Relaxed surfaces of VLiSi2K2 (P-4m2)

Miller indices refer to the conventional cell with roughly a = 4.3 Å, c = 7.8 Å. A slab's termination, or an adsorbate's site, needn't be the most stable one. Unless it was free, the lattice is the bulk crystal's, which may come from another functional.

A (001) slab (4 K, 2 Li, 4 Si and 2 V atoms), relaxed in r2SCAN:
12
Lattice="4.5194 0 0 0 4.5194 0 0 0 28.1238" pbc="T T F"
K 0 2.26 7.784
Si 2.26 0 9.343
V 0 0 10.369
Li 2.26 2.26 10.375
Si 0 2.26 11.4
K 2.26 0 12.968
K 0 2.26 15.156
Si 2.26 0 16.724
Li 2.26 2.26 17.748
V 0 0 17.754
Si 0 2.26 18.78
K 2.26 0 20.341
